Relaxed structures: Fd-3m ZrW2(100) on R-3m Bi2Te3(0001)

3 cells of ZrW2(100) on 5 of Bi2Te3(0001), with [001] along [10-10]; the film is strained by +0.0% and −3.7% in the plane and +1.8% along its normal. The learned potential PET-MAD placed the film on the substrate, for up to three pairs of terminations. DFT then relaxed up to 6 Å on each side of the interface, with the rest of the substrate held and the rest of the film rigid, and the same atoms of each slab alone.

The interface (30 Bi, 45 Te, 42 W and 21 Zr atoms), relaxed in r2SCAN+rVV10:
138
Lattice="0 7.6092 0 -10.983 -3.8046 0 0 0 56" pbc="T T F"
Te -10.976 -3.8 6.504
Te -8.779 0.005 6.504
Te -4.386 0.005 6.504
Te -6.583 3.81 6.504
Te -2.189 3.81 6.504
Bi -8.78 -2.531 8.211
Bi -10.976 1.273 8.211
Bi -6.583 1.273 8.211
Bi -2.19 1.273 8.211
Bi -4.386 5.078 8.211
Te -10.979 -1.264 10.276
Te -6.586 -1.264 10.276
Te -8.783 2.54 10.276
Te -4.39 2.54 10.276
Te -2.193 6.345 10.276
Bi -8.786 0 12.312
Bi -4.393 0 12.312
Bi 0 0 12.312
Bi -6.59 3.805 12.312
Bi -2.197 3.805 12.312
Te -8.786 -2.536 14.031
Te -6.59 1.268 14.031
Te -2.197 1.268 14.031
Te -4.393 5.073 14.031
Te 0 5.073 14.031
Te -6.59 -1.268 17.044
Te -8.786 2.536 17.044
Te -4.393 2.536 17.044
Te 0 2.536 17.044
Te -2.197 6.341 17.044
Bi -8.786 0 18.762
Bi -4.393 0 18.762
Bi 0 0 18.762
Bi -6.59 3.805 18.762
Bi -2.197 3.805 18.762
Te -8.786 -2.536 20.801
Te -6.59 1.268 20.801
Te -2.197 1.268 20.801
Te -4.393 5.073 20.801
Te 0 5.073 20.801
Bi -6.59 -1.268 22.839
Bi -8.786 2.536 22.839
Bi -4.393 2.536 22.839
Bi 0 2.536 22.839
Bi -2.197 6.341 22.839
Te -8.786 0 24.558
Te -4.393 0 24.558
Te 0 0 24.558
Te -6.59 3.805 24.558
Te -2.197 3.805 24.558
Te -8.786 -2.536 27.571
Te -6.59 1.268 27.571
Te -2.197 1.268 27.571
Te -4.393 5.073 27.571
Te 0 5.073 27.571
Bi -6.59 -1.268 29.29
Bi -8.786 2.536 29.29
Bi -4.393 2.536 29.29
Bi 0 2.536 29.29
Bi -2.197 6.341 29.29
Te -4.418 -0.097 31.24
Te -2.183 3.863 31.262
Te -8.732 -0.03 31.366
Te -0.123 0.053 31.362
Te -6.513 3.832 31.453
Bi -10.273 1.619 33.247
Bi -5.81 1.598 33.264
Bi -8.844 4.366 33.264
Bi -2.787 2.138 33.646
Bi -4.483 4.269 35.164
Te -0.258 1.025 35.593
Te -8.227 0.38 35.662
Te -3.938 0.182 36.182
Te -1.198 5.005 36.209
Te -7.52 3.991 36.275
Zr -2.504 2.585 37.116
Zr -6.239 -1.197 37.224
Zr -9.848 2.585 37.177
W -1.626 -0.272 37.896
W -5.269 3.498 37.948
W -3.461 5.495 37.905
W -7.087 1.708 38.022
W -10.691 -2.096 38.155
W -9.017 -0.325 38.185
Zr -4.382 0.74 39.039
Zr -8.03 4.521 39.126
Zr -0.703 4.482 39.07
W -1.633 1.643 39.939
W -10.794 3.541 39.936
W -3.449 3.565 39.908
W -5.259 5.462 39.915
W -7.106 -0.243 39.972
W -8.926 1.667 39.951
Zr -6.18 2.629 40.918
Zr -2.548 6.404 40.879
Zr -9.865 -1.199 40.986
W -7.092 -2.143 41.904
W -5.274 -0.239 41.893
W -10.771 1.654 41.898
W -3.45 1.655 41.891
W -8.952 3.559 41.906
W -1.635 3.557 41.894
Zr -8.027 0.706 42.867
Zr -0.705 0.706 42.867
Zr -4.366 4.511 42.867
W -8.941 -2.148 43.836
W -10.772 -0.246 43.835
W -3.45 -0.246 43.835
W -5.28 1.656 43.836
W -7.111 3.559 43.835
W -1.619 5.461 43.836
Zr -6.197 -1.199 44.812
Zr -9.857 2.605 44.812
Zr -2.536 2.605 44.812
W -10.77 -2.146 45.779
W -8.942 -0.249 45.777
W -1.62 -0.249 45.777
W -7.109 1.659 45.779
W -5.281 3.556 45.777
W -3.448 5.463 45.779
Zr -4.363 0.705 46.74
Zr -8.024 4.509 46.74
Zr -0.702 4.509 46.74
W -7.11 -0.246 47.709
W -8.932 1.651 47.71
W -1.61 1.651 47.71
W -10.771 3.559 47.709
W -3.449 3.559 47.709
W -5.271 5.456 47.71
Zr -9.855 -1.195 48.639
Zr -6.194 2.609 48.639
Zr -2.533 6.414 48.639
W -7.14 -2.225 49.477
W -5.248 -0.16 49.475
W -10.801 1.579 49.477
W -3.479 1.579 49.477
W -8.909 3.645 49.475
W -1.587 3.645 49.475

The strained slab of Fd-3m ZrW2(100) alone (42 W and 21 Zr atoms), relaxed in r2SCAN+rVV10:
63
Lattice="0 7.6092 0 -10.983 -3.8046 0 0 0 25.6" pbc="T T F"
Zr -6.168 -1.165 6.687
Zr -9.829 2.64 6.687
Zr -2.507 2.64 6.686
W -10.751 -2.076 7.442
W -8.906 -0.252 7.441
W -1.584 -0.252 7.442
W -7.09 1.729 7.442
W -5.245 3.552 7.442
W -3.429 5.533 7.442
Zr -4.338 0.738 8.441
Zr -7.999 4.542 8.441
Zr -0.677 4.542 8.441
W -7.09 -0.213 9.37
W -8.906 1.688 9.37
W -1.585 1.688 9.37
W -10.752 3.591 9.37
W -3.429 3.591 9.37
W -5.245 5.493 9.37
Zr -9.829 -1.165 10.326
Zr -6.168 2.64 10.326
Zr -2.507 6.444 10.326
W -7.078 -2.118 11.312
W -5.258 -0.212 11.312
W -10.739 1.687 11.312
W -3.417 1.687 11.312
W -8.919 3.592 11.312
W -1.597 3.592 11.312
Zr -7.999 0.738 12.279
Zr -0.677 0.738 12.279
Zr -4.338 4.542 12.279
W -8.913 -2.117 13.248
W -10.744 -0.214 13.247
W -3.422 -0.214 13.247
W -5.252 1.688 13.248
W -7.083 3.59 13.247
W -1.591 5.492 13.248
Zr -6.168 -1.168 14.224
Zr -9.829 2.637 14.224
Zr -2.508 2.637 14.224
W -10.742 -2.114 15.191
W -8.914 -0.217 15.189
W -1.592 -0.217 15.189
W -7.081 1.69 15.191
W -5.253 3.587 15.189
W -3.42 5.495 15.191
Zr -4.335 0.736 16.152
Zr -7.996 4.541 16.152
Zr -0.674 4.541 16.152
W -7.082 -0.214 17.121
W -8.904 1.683 17.122
W -1.582 1.683 17.122
W -10.742 3.59 17.121
W -3.421 3.59 17.121
W -5.243 5.487 17.122
Zr -9.827 -1.164 18.051
Zr -6.166 2.641 18.051
Zr -2.505 6.446 18.051
W -7.112 -2.194 18.889
W -5.22 -0.129 18.887
W -10.773 1.611 18.889
W -3.451 1.611 18.889
W -8.881 3.676 18.887
W -1.559 3.676 18.887

The interface (30 Bi, 45 Te, 42 W and 21 Zr atoms), relaxed in r2SCAN+rVV10:
138
Lattice="0 7.6092 0 -10.983 -3.8046 0 0 0 57.6" pbc="T T F"
Te -10.976 -3.8 7.249
Te -8.779 0.005 7.249
Te -4.386 0.005 7.249
Te -6.583 3.81 7.249
Te -2.189 3.81 7.249
Bi -8.78 -2.531 8.956
Bi -10.976 1.273 8.956
Bi -6.583 1.273 8.956
Bi -2.19 1.273 8.956
Bi -4.386 5.078 8.956
Te -10.979 -1.264 11.02
Te -6.586 -1.264 11.02
Te -8.783 2.54 11.02
Te -4.39 2.54 11.02
Te -2.193 6.345 11.02
Bi -8.786 0 13.057
Bi -4.393 0 13.057
Bi 0 0 13.057
Bi -6.59 3.805 13.057
Bi -2.197 3.805 13.057
Te -8.786 -2.536 14.776
Te -6.59 1.268 14.776
Te -2.197 1.268 14.776
Te -4.393 5.073 14.776
Te 0 5.073 14.776
Te -6.59 -1.268 17.788
Te -8.786 2.536 17.788
Te -4.393 2.536 17.788
Te 0 2.536 17.788
Te -2.197 6.341 17.788
Bi -8.786 0 19.507
Bi -4.393 0 19.507
Bi 0 0 19.507
Bi -6.59 3.805 19.507
Bi -2.197 3.805 19.507
Te -8.786 -2.536 21.546
Te -6.59 1.268 21.546
Te -2.197 1.268 21.546
Te -4.393 5.073 21.546
Te 0 5.073 21.546
Bi -6.59 -1.268 23.584
Bi -8.786 2.536 23.584
Bi -4.393 2.536 23.584
Bi 0 2.536 23.584
Bi -2.197 6.341 23.584
Te -8.786 0 25.303
Te -4.393 0 25.303
Te 0 0 25.303
Te -6.59 3.805 25.303
Te -2.197 3.805 25.303
Te -8.786 -2.536 28.315
Te -6.59 1.268 28.315
Te -2.197 1.268 28.315
Te -4.393 5.073 28.315
Te 0 5.073 28.315
Bi -6.59 -1.268 30.034
Bi -8.786 2.536 30.034
Bi -4.393 2.536 30.034
Bi 0 2.536 30.034
Bi -2.197 6.341 30.034
Te -2.2 3.822 31.862
Te -0.021 0.048 32.094
Te -8.768 0.119 32.141
Te -4.397 0.057 32.082
Te -6.633 3.922 32.226
Bi -8.966 -2.573 33.761
Bi -6.563 1.173 33.797
Bi -3.437 4.728 34.374
Bi -0.486 4.327 35.237
Bi -2.484 2.016 35.457
Te -6.002 -1.216 35.66
Te -9.042 2.661 35.664
Te -9.564 -1.188 37.512
Te -5.891 2.771 37.534
Te -2.394 6.631 37.51
W -10.61 1.847 38.015
W -1.423 3.631 38.029
W -5.172 -0.107 38.115
W -6.806 -1.901 38.231
W -3.187 1.874 38.241
W -8.847 3.587 38.245
Zr -7.843 0.866 39.124
Zr -0.504 0.874 39.127
Zr -4.138 4.699 39.134
W -10.611 -0.075 40.039
W -8.731 -1.998 40.128
W -3.281 -0.053 40.111
W -5.091 1.821 40.127
W -6.943 3.744 40.097
W -1.402 5.622 40.055
Zr -6.002 -1.019 41.035
Zr -9.681 2.763 41.027
Zr -2.338 2.795 41.035
W -10.59 -1.975 42.006
W -8.764 -0.063 41.998
W -1.422 -0.068 42
W -6.931 1.829 42.012
W -5.089 3.745 42.013
W -3.258 5.634 41.996
Zr -4.178 0.889 42.983
Zr -7.84 4.686 42.978
Zr -0.516 4.687 42.966
W -6.925 -0.068 43.95
W -8.756 1.834 43.951
W -1.434 1.835 43.951
W -10.586 3.737 43.95
W -3.264 3.737 43.95
W -5.095 5.639 43.951
Zr -9.672 -1.019 44.919
Zr -6.011 2.786 44.919
Zr -2.35 6.59 44.919
W -6.921 -1.965 45.888
W -5.098 -0.071 45.886
W -10.582 1.839 45.888
W -3.26 1.839 45.888
W -8.759 3.734 45.886
W -1.437 3.734 45.886
Zr -7.84 0.884 46.851
Zr -0.518 0.883 46.851
Zr -4.179 4.688 46.851
W -8.757 -1.974 47.821
W -10.581 -0.063 47.821
W -3.259 -0.063 47.821
W -5.096 1.831 47.821
W -6.92 3.741 47.821
W -1.435 5.636 47.821
Zr -6.009 -1.019 48.773
Zr -9.67 2.786 48.773
Zr -2.348 2.786 48.773
W -10.58 -1.981 49.73
W -8.752 -0.053 49.733
W -1.43 -0.053 49.733
W -6.919 1.823 49.73
W -5.091 3.751 49.733
W -3.258 5.628 49.73
Zr -4.173 0.886 50.489
Zr -7.833 4.691 50.489
Zr -0.511 4.691 50.489

The strained slab of Fd-3m ZrW2(100) alone (42 W and 21 Zr atoms), relaxed in r2SCAN+rVV10:
63
Lattice="0 7.6092 0 -10.983 -3.8046 0 0 0 25.6" pbc="T T F"
W -7.064 -1.163 6.689
W -5.25 0.492 6.689
W -10.725 2.641 6.689
W -3.403 2.642 6.689
W -8.911 4.297 6.689
W -1.589 4.297 6.689
Zr -7.987 1.567 7.509
Zr -0.665 1.567 7.51
Zr -4.326 5.372 7.509
W -8.914 -1.288 8.456
W -10.722 0.618 8.456
W -3.4 0.617 8.456
W -5.253 2.516 8.456
W -7.061 4.422 8.456
W -1.592 6.321 8.456
Zr -6.157 -0.335 9.449
Zr -9.818 3.469 9.449
Zr -2.496 3.469 9.449
W -10.733 -1.29 10.405
W -8.903 0.62 10.405
W -1.581 0.62 10.405
W -7.072 2.514 10.405
W -5.242 4.425 10.405
W -3.411 6.319 10.405
Zr -7.988 -2.237 11.384
Zr -4.327 1.567 11.385
Zr -0.666 5.372 11.384
W -10.733 -3.189 12.352
W -5.242 -1.287 12.352
W -7.072 0.616 12.352
W -8.902 2.518 12.352
W -1.581 2.518 12.352
W -3.411 4.42 12.352
Zr -9.819 -0.335 13.32
Zr -2.497 -0.335 13.32
Zr -6.158 3.469 13.32
W -7.068 -1.282 14.289
W -5.245 0.613 14.287
W -10.729 2.523 14.289
W -3.407 2.523 14.289
W -8.906 4.417 14.287
W -1.584 4.418 14.287
Zr -7.987 1.567 15.252
Zr -0.665 1.567 15.252
Zr -4.326 5.372 15.252
W -8.904 -1.29 16.222
W -10.728 0.62 16.222
W -3.406 0.62 16.222
W -5.243 2.514 16.222
W -7.067 4.425 16.222
W -1.582 6.319 16.222
Zr -6.155 -0.336 17.174
Zr -9.816 3.469 17.174
Zr -2.494 3.469 17.174
W -10.727 -1.298 18.131
W -8.899 0.63 18.134
W -1.577 0.63 18.134
W -7.066 2.507 18.131
W -5.238 4.435 18.134
W -3.405 6.311 18.131
Zr -7.98 -2.235 18.89
Zr -4.319 1.569 18.89
Zr -0.658 5.374 18.89
